Relaxed structures: Al0.9375Ga0.0625P/GaP on GaAs0.5P0.5(110)

Each layer is strained to the substrate's lattice, and an alloy is one quasirandom cell.

Bulk Al0.9375Ga0.0625P, strained in its (110) plane (Al0.9375Ga0.0625P), relaxed in r2SCAN+rVV10:
{"group": "Pmm2", "cell": {"a": 7.661, "b": 7.839, "c": 11.086}, "sites": [["Al", "1a", 0, 0, 0.2492], ["Al", "1a", 0, 0, 0.7492], ["Al", "1b", 0, 0.5, 0.2492], ["Al", "1b", 0, 0.5, 0.749], ["Al", "1c", 0.5, 0, 0.2492], ["Al", "1c", 0.5, 0, 0.7493], ["Al", "1d", 0.5, 0.5, 0.2492], ["Al", "4i", 0.25, 0.2502, 0.4993], ["Al", "4i", 0.2502, 0.25, 0.9991], ["Ga", "1d", 0.5, 0.5, 0.7494], ["P", "2e", 0.25, 0, 0.8758], ["P", "2e", 0.2501, 0, 0.3759], ["P", "2f", 0.2497, 0.5, 0.8758], ["P", "2f", 0.25, 0.5, 0.3758], ["P", "2g", 0, 0.25, 0.6258], ["P", "2g", 0, 0.2501, 0.1257], ["P", "2h", 0.5, 0.2499, 0.6258], ["P", "2h", 0.5, 0.25, 0.1258]]}

A superlattice of the two layers (30 Al, 34 Ga and 64 P atoms), relaxed in r2SCAN:
128
Lattice="7.839 0 0 0 11.086 0 0 0 30.5468" pbc="T T T"
P 1.96 4.166 0.968
P 5.879 4.166 0.967
Al 0 5.532 0.965
Al 3.92 5.532 0.965
P 1.96 9.709 0.967
P 5.879 9.71 0.968
Al 0 11.075 0.965
Al 3.919 11.075 0.965
P 0 1.392 2.879
P 3.92 1.392 2.879
Al 1.96 2.76 2.879
Al 5.879 2.76 2.877
P 0 6.936 2.877
P 3.919 6.936 2.877
Al 1.96 8.303 2.877
Al 5.879 8.302 2.877
P 1.96 4.166 4.792
P 5.879 4.165 4.79
Al 3.921 5.533 4.791
Al 7.838 5.533 4.791
P 1.96 9.707 4.79
P 5.879 9.707 4.788
Al 0 11.074 4.792
Al 3.92 11.074 4.792
P 0 1.393 6.704
P 3.92 1.393 6.704
Al 1.96 2.76 6.704
Al 5.879 2.76 6.704
P 0.002 6.935 6.704
P 3.918 6.935 6.704
Al 1.96 8.305 6.704
Ga 5.879 8.305 6.704
P 1.96 4.165 8.617
P 5.879 4.164 8.617
Al 3.921 5.533 8.618
Al 7.838 5.533 8.618
P 1.96 9.707 8.617
P 5.879 9.707 8.62
Al 0 11.074 8.616
Al 3.919 11.074 8.616
P 3.92 1.391 10.531
P 7.838 1.391 10.531
Al 1.96 2.76 10.531
Al 5.879 2.76 10.531
P 0 6.936 10.531
P 3.919 6.936 10.531
Al 1.96 8.303 10.531
Al 5.879 8.301 10.531
P 1.96 4.165 12.445
P 5.879 4.164 12.444
Al 3.921 5.532 12.444
Al 7.837 5.532 12.444
P 1.96 9.707 12.444
P 5.879 9.707 12.441
Al 0 11.073 12.446
Al 3.92 11.073 12.446
P 0 1.394 14.354
P 3.92 1.394 14.354
Al 1.96 2.76 14.357
Al 5.879 2.76 14.357
P 0.001 6.937 14.354
P 3.918 6.937 14.354
Al 1.96 8.305 14.357
Ga 5.879 8.305 14.358
P 1.96 4.169 16.262
P 5.879 4.168 16.263
Ga 3.921 5.537 16.267
Ga 7.838 5.537 16.267
P 1.96 9.71 16.264
P 5.879 9.709 16.265
Ga 0 11.077 16.267
Ga 3.92 11.077 16.267
P -0.001 1.397 18.171
P 3.92 1.397 18.171
Ga 1.96 2.765 18.17
Ga 5.879 2.765 18.171
P 0 6.941 18.171
P 3.919 6.941 18.171
Ga 1.96 8.308 18.172
Ga 5.879 8.307 18.171
P 1.96 4.168 20.076
P 5.879 4.168 20.077
Ga 0 5.535 20.075
Ga 3.919 5.535 20.075
P 1.96 9.712 20.077
P 5.879 9.712 20.075
Ga 0 11.079 20.076
Ga 3.919 11.079 20.076
P 0 1.397 21.981
P 3.919 1.397 21.981
Ga 1.96 2.764 21.981
Ga 5.879 2.764 21.981
P 0 6.94 21.981
P 3.919 6.94 21.981
Ga 1.96 8.307 21.981
Ga 5.879 8.307 21.98
P 1.96 4.168 23.886
P 5.879 4.168 23.886
Ga 0 5.536 23.886
Ga 3.919 5.536 23.886
P 1.96 9.711 23.886
P 5.879 9.711 23.886
Ga 0 11.079 23.886
Ga 3.919 11.079 23.886
P 0 1.397 25.791
P 3.919 1.397 25.791
Ga 1.96 2.764 25.792
Ga 5.879 2.764 25.792
P 0 6.94 25.791
P 3.919 6.94 25.791
Ga 1.96 8.307 25.792
Ga 5.879 8.307 25.792
P 1.96 4.169 27.696
P 5.879 4.169 27.696
Ga 0 5.537 27.697
Ga 3.919 5.537 27.697
P 1.96 9.712 27.696
P 5.879 9.712 27.696
Ga 0 11.08 27.697
Ga 3.919 11.08 27.697
P 0 1.396 29.605
P 3.919 1.396 29.605
Ga 1.96 2.764 29.601
Ga 5.879 2.764 29.6
P 0 6.939 29.605
P 3.92 6.939 29.605
Ga 1.96 8.307 29.6
Ga 5.879 8.307 29.6
